Relaxed structures from a DFT study of the Σ83 (119)[1-10] symmetric tilt grain boundary in fcc Cu

They can include metastable forms and reference structures, such as a clean host or a free molecule. Learned potentials proposed many of the starting structures, and made any amorphous part.

One form of the boundary (Cu62), relaxed in r2SCAN:
62
Lattice="2.5284 0 0 1.2642 11.5173 0 0 0 24.6841" pbc="T T T"
Cu 2.528 7.498 0.472
Cu 2.528 10.024 0.918
Cu 1.264 1.037 1.016
Cu 1.264 3.398 1.36
Cu 1.264 5.848 1.848
Cu 1.264 8.429 2.478
Cu 1.264 11.315 2.707
Cu 2.528 4.183 3.323
Cu 1.264 1.854 3.424
Cu 2.528 6.667 3.813
Cu 2.528 9.845 4.128
Cu 2.528 0.311 5.331
Cu 2.528 2.828 5.331
Cu 1.264 5.096 5.331
Cu 1.264 8.099 5.331
Cu 2.528 9.845 6.535
Cu 2.528 6.667 6.85
Cu 1.264 1.854 7.239
Cu 2.528 4.183 7.34
Cu 1.264 11.315 7.956
Cu 1.264 8.429 8.185
Cu 1.264 5.848 8.815
Cu 1.264 3.398 9.303
Cu 1.264 1.037 9.647
Cu 2.528 10.024 9.745
Cu 2.528 7.498 10.191
Cu 2.528 4.956 10.807
Cu 2.528 2.479 11.293
Cu 0 0 11.503
Cu 1.264 9.038 11.712
Cu 1.264 6.561 12.198
Cu 1.264 4.019 12.814
Cu 1.264 1.493 13.26
Cu 2.528 10.48 13.358
Cu 2.528 8.119 13.702
Cu 2.528 5.669 14.19
Cu 2.528 3.089 14.82
Cu 2.528 0.202 15.049
Cu 1.264 7.334 15.665
Cu 2.528 9.664 15.766
Cu 1.264 4.85 16.155
Cu 1.264 1.673 16.47
Cu 2.528 3.418 17.674
Cu 2.528 6.422 17.674
Cu 1.264 8.69 17.674
Cu 1.264 11.206 17.674
Cu 1.264 1.673 18.877
Cu 1.264 4.85 19.192
Cu 2.528 9.664 19.581
Cu 1.264 7.334 19.682
Cu 2.528 0.202 20.298
Cu 2.528 3.089 20.527
Cu 2.528 5.669 21.157
Cu 2.528 8.119 21.645
Cu 2.528 10.48 21.989
Cu 1.264 1.493 22.087
Cu 1.264 4.019 22.533
Cu 1.264 6.561 23.149
Cu 1.264 9.038 23.635
Cu 0 0 23.845
Cu 2.528 2.479 24.054
Cu 2.528 4.956 24.541

One form of the boundary (Cu64), relaxed in r2SCAN:
64
Lattice="2.5284 0 0 1.2642 11.5173 0 0 0 25.504" pbc="T T T"
Cu 3.16 9.475 0.238
Cu 1.896 0.456 0.779
Cu 1.896 3.022 1.306
Cu 1.896 5.506 1.686
Cu 1.896 8.007 1.807
Cu 1.896 10.379 2.228
Cu 0.632 1.367 2.721
Cu 0.632 3.948 3.315
Cu 3.16 6.78 3.5
Cu 3.16 11.193 4.172
Cu 1.896 8.83 4.255
Cu 1.896 2.179 4.676
Cu 1.896 5.363 4.967
Cu 0.632 0.584 6.171
Cu 0.632 3.629 6.171
Cu 3.16 7.322 6.171
Cu 3.16 9.823 6.171
Cu 1.896 5.363 7.374
Cu 1.896 2.179 7.665
Cu 1.896 8.83 8.086
Cu 3.16 11.193 8.169
Cu 3.16 6.78 8.841
Cu 0.632 3.948 9.026
Cu 0.632 1.367 9.62
Cu 1.896 10.379 10.113
Cu 1.896 8.007 10.534
Cu 1.896 5.506 10.655
Cu 1.896 3.022 11.035
Cu 1.896 0.456 11.562
Cu 3.16 9.475 12.104
Cu 3.16 6.972 12.442
Cu 0.632 4.545 12.651
Cu 0.632 2.042 12.99
Cu 1.896 11.061 13.531
Cu 1.896 8.496 14.058
Cu 1.896 6.011 14.438
Cu 1.896 3.51 14.559
Cu 1.896 1.139 14.98
Cu 3.16 10.15 15.473
Cu 3.16 7.57 16.067
Cu 0.632 4.737 16.252
Cu 0.632 0.324 16.924
Cu 1.896 2.688 17.007
Cu 1.896 9.338 17.428
Cu 1.896 6.155 17.719
Cu 0.632 1.694 18.923
Cu 0.632 4.195 18.923
Cu 3.16 7.889 18.923
Cu 3.16 10.934 18.923
Cu 1.896 6.155 20.126
Cu 1.896 9.338 20.417
Cu 1.896 2.688 20.838
Cu 0.632 0.324 20.921
Cu 0.632 4.737 21.593
Cu 3.16 7.57 21.778
Cu 3.16 10.15 22.372
Cu 1.896 1.139 22.865
Cu 1.896 3.51 23.286
Cu 1.896 6.011 23.407
Cu 1.896 8.496 23.787
Cu 1.896 11.061 24.314
Cu 0.632 2.042 24.856
Cu 0.632 4.545 25.194
Cu 3.16 6.972 25.403

One form of the boundary (Cu62), relaxed in r2SCAN:
62
Lattice="2.5284 0 0 1.2642 11.5173 0 0 0 24.6731" pbc="T T T"
Cu 2.661 7.359 0.702
Cu 2.92 9.911 0.777
Cu 1.855 0.961 1.002
Cu 0.824 2.991 1.806
Cu 1.285 5.442 1.827
Cu 1.456 8.75 2.625
Cu 1.917 11.201 2.603
Cu 2.487 6.719 3.428
Cu 2.029 1.6 3.729
Cu 2.288 4.152 3.654
Cu 3.244 10.448 4.505
Cu 1.067 8.102 5.023
Cu 1.082 5.58 5.302
Cu 0.955 3.061 5.526
Cu 0.78 0.63 5.854
Cu 2.164 9.653 6.513
Cu 2.298 7.063 6.914
Cu 2.301 4.555 7.213
Cu 2.155 2.13 7.536
Cu 3.385 11.232 7.935
Cu 0.948 8.638 8.384
Cu 1.04 6.044 8.832
Cu 1.005 3.628 9.231
Cu 0.859 1.204 9.554
Cu 2.127 10.213 9.853
Cu 2.261 7.623 10.254
Cu 2.381 5.129 10.913
Cu 2.205 2.698 11.241
Cu 2.079 0.178 11.465
Cu 3.357 9.174 11.744
Cu 1.181 6.828 12.263
Cu 1.132 4.158 13.038
Cu 0.873 1.606 13.113
Cu 1.937 10.556 13.339
Cu 2.969 8.526 14.143
Cu 2.508 6.075 14.164
Cu 1.876 0.317 14.94
Cu 2.337 2.767 14.961
Cu 1.305 4.798 15.765
Cu 1.505 7.365 15.99
Cu 1.764 9.917 16.065
Cu 0.549 1.069 16.841
Cu 2.725 3.415 17.36
Cu 2.711 5.937 17.639
Cu 2.838 8.457 17.862
Cu 3.013 10.887 18.191
Cu 1.629 1.864 18.85
Cu 1.495 4.455 19.25
Cu 1.491 6.962 19.55
Cu 1.637 9.387 19.873
Cu 0.408 0.285 20.271
Cu 0.316 2.879 20.72
Cu 2.753 5.474 21.169
Cu 2.787 7.889 21.567
Cu 2.933 10.314 21.89
Cu 1.666 1.304 22.19
Cu 1.531 3.895 22.591
Cu 1.412 6.389 23.249
Cu 1.587 8.819 23.578
Cu 1.714 11.339 23.801
Cu 0.435 2.343 24.08
Cu 2.612 4.69 24.599

One form of the boundary (Cu62), relaxed in r2SCAN:
62
Lattice="2.5284 0 0 1.2642 11.5173 0 0 0 24.7203" pbc="T T T"
Cu 0.632 0.736 0.125
Cu 0.632 3.171 0.541
Cu 0.632 5.666 0.795
Cu 3.16 8.218 1.117
Cu 3.16 10.654 1.573
Cu 1.896 1.668 2.186
Cu 1.896 4.196 2.473
Cu 1.896 6.741 2.643
Cu 1.896 9.082 3.164
Cu 1.896 11.47 3.542
Cu 0.632 2.776 4.152
Cu 0.632 5.468 4.259
Cu 1.896 7.466 5.112
Cu 3.16 9.795 5.242
Cu 1.896 0.944 5.318
Cu 1.896 4.245 5.858
Cu 0.632 2.354 6.832
Cu 1.896 11.163 6.988
Cu 3.16 6.196 7.095
Cu 1.896 8.629 7.23
Cu 1.896 3.978 8.213
Cu 1.896 1.17 8.575
Cu 3.16 10.178 8.89
Cu 3.16 7.745 9.202
Cu 0.632 5.399 9.687
Cu 0.632 2.787 10.021
Cu 0.632 0.199 10.486
Cu 1.896 9.266 10.876
Cu 1.896 6.863 11.251
Cu 1.896 4.325 11.57
Cu 1.896 1.777 11.946
Cu 3.16 10.781 12.485
Cu 3.16 8.346 12.901
Cu 3.16 5.851 13.155
Cu 0.632 3.299 13.478
Cu 0.632 0.863 13.933
Cu 1.896 9.849 14.547
Cu 1.896 7.322 14.833
Cu 1.896 4.777 15.003
Cu 1.896 2.435 15.525
Cu 1.896 0.048 15.902
Cu 3.16 8.742 16.512
Cu 3.16 6.049 16.619
Cu 1.896 4.051 17.472
Cu 0.632 1.723 17.602
Cu 1.896 10.573 17.678
Cu 1.896 7.272 18.218
Cu 3.16 9.163 19.192
Cu 1.896 0.354 19.348
Cu 0.632 5.321 19.456
Cu 1.896 2.888 19.59
Cu 1.896 7.54 20.573
Cu 1.896 10.347 20.935
Cu 0.632 1.34 21.25
Cu 0.632 3.772 21.562
Cu 3.16 6.118 22.048
Cu 3.16 8.731 22.381
Cu 3.16 11.318 22.846
Cu 1.896 2.251 23.236
Cu 1.896 4.654 23.611
Cu 1.896 7.192 23.93
Cu 1.896 9.74 24.306

The cleaved cell (Cu62), relaxed in r2SCAN:
62
Lattice="2.5284 0 0 1.2642 11.5173 0 0 0 37.6841" pbc="T T F"
Cu 1.266 7.904 7.09
Cu 2.531 2.912 7.183
Cu 1.266 5.156 7.256
Cu 2.531 0.404 7.511
Cu 2.531 9.766 8.109
Cu 2.531 6.725 8.75
Cu 1.266 1.887 9.114
Cu 2.531 4.221 9.203
Cu 1.266 11.138 9.798
Cu 1.266 8.522 10.019
Cu 1.266 5.866 10.684
Cu 1.266 3.398 11.151
Cu 1.266 1.008 11.448
Cu 2.531 10.026 11.663
Cu 2.531 7.519 12.033
Cu 2.531 4.956 12.666
Cu 2.531 2.468 13.125
Cu 0.002 0.013 13.36
Cu 1.266 9.033 13.593
Cu 1.266 6.567 14.047
Cu 1.266 4.011 14.662
Cu 1.266 1.499 15.104
Cu 2.531 10.483 15.213
Cu 2.531 8.119 15.566
Cu 2.531 5.668 16.032
Cu 2.531 3.089 16.68
Cu 2.531 0.207 16.898
Cu 1.266 7.338 17.524
Cu 2.531 9.67 17.624
Cu 1.266 4.86 18.001
Cu 1.266 1.663 18.322
Cu 2.531 3.414 19.498
Cu 2.531 6.426 19.524
Cu 1.266 8.698 19.533
Cu 1.266 11.216 19.534
Cu 1.266 1.692 20.727
Cu 1.266 4.834 21.02
Cu 2.531 9.684 21.438
Cu 1.266 7.33 21.529
Cu 2.531 0.231 22.162
Cu 2.531 3.092 22.388
Cu 2.531 5.655 22.981
Cu 2.531 8.131 23.48
Cu 2.531 10.499 23.846
Cu 1.266 1.516 23.965
Cu 1.266 4.02 24.4
Cu 1.266 6.545 24.948
Cu 1.266 9.045 25.463
Cu 2.531 0.033 25.707
Cu 2.531 2.492 25.961
Cu 2.531 4.979 26.413
Cu 2.531 7.462 26.93
Cu 2.531 10.066 27.406
Cu 1.266 1.013 27.621
Cu 1.266 3.438 27.928
Cu 1.266 5.867 28.45
Cu 1.266 8.435 28.834
Cu 1.266 11.257 29.386
Cu 1.266 1.962 29.874
Cu 2.531 4.234 29.916
Cu 2.531 6.882 30.307
Cu 2.531 9.487 30.594

The cleaved cell (Cu62), relaxed in r2SCAN:
62
Lattice="2.5284 0 0 1.2642 11.5173 0 0 0 37.6841" pbc="T T F"
Cu 2.531 6.76 6.755
Cu 2.531 4.16 7.112
Cu 1.266 1.901 7.165
Cu 1.266 11.21 7.727
Cu 1.266 8.506 8.009
Cu 1.266 5.828 8.579
Cu 1.266 3.409 9.105
Cu 1.266 0.996 9.423
Cu 2.531 10.019 9.561
Cu 2.531 7.486 9.991
Cu 2.531 4.969 10.595
Cu 2.531 2.47 11.067
Cu 0.002 0.003 11.31
Cu 1.266 9.032 11.522
Cu 1.266 6.56 12.009
Cu 1.266 4.017 12.599
Cu 1.266 1.498 13.059
Cu 2.531 10.48 13.165
Cu 2.531 8.118 13.512
Cu 2.531 5.666 13.994
Cu 2.531 3.092 14.616
Cu 2.531 0.208 14.85
Cu 1.266 7.336 15.473
Cu 2.531 9.668 15.572
Cu 1.266 4.848 15.951
Cu 1.266 1.676 16.271
Cu 2.531 3.42 17.467
Cu 2.531 6.413 17.473
Cu 1.266 8.692 17.481
Cu 1.266 11.215 17.481
Cu 1.266 1.686 18.676
Cu 1.266 4.835 18.991
Cu 2.531 9.677 19.387
Cu 1.266 7.322 19.473
Cu 2.531 0.226 20.109
Cu 2.531 3.086 20.344
Cu 2.531 5.65 20.949
Cu 2.531 8.113 21.424
Cu 2.531 10.489 21.791
Cu 1.266 1.507 21.923
Cu 1.266 4.018 22.364
Cu 1.266 6.539 22.925
Cu 1.266 9.025 23.39
Cu 2.531 0.024 23.647
Cu 2.531 2.49 23.912
Cu 2.531 4.964 24.384
Cu 2.531 7.471 24.902
Cu 2.531 10.032 25.306
Cu 1.266 1.026 25.56
Cu 1.266 3.417 25.909
Cu 1.266 5.902 26.406
Cu 1.266 8.446 26.839
Cu 1.266 11.159 27.185
Cu 1.266 1.832 27.942
Cu 2.531 4.245 27.858
Cu 2.531 6.846 28.386
Cu 2.531 9.586 28.639
Cu 2.531 0.298 29.585
Cu 2.531 2.886 29.839
Cu 1.266 5.182 29.78
Cu 1.266 8.015 30.165
Cu 2.531 10.085 30.929
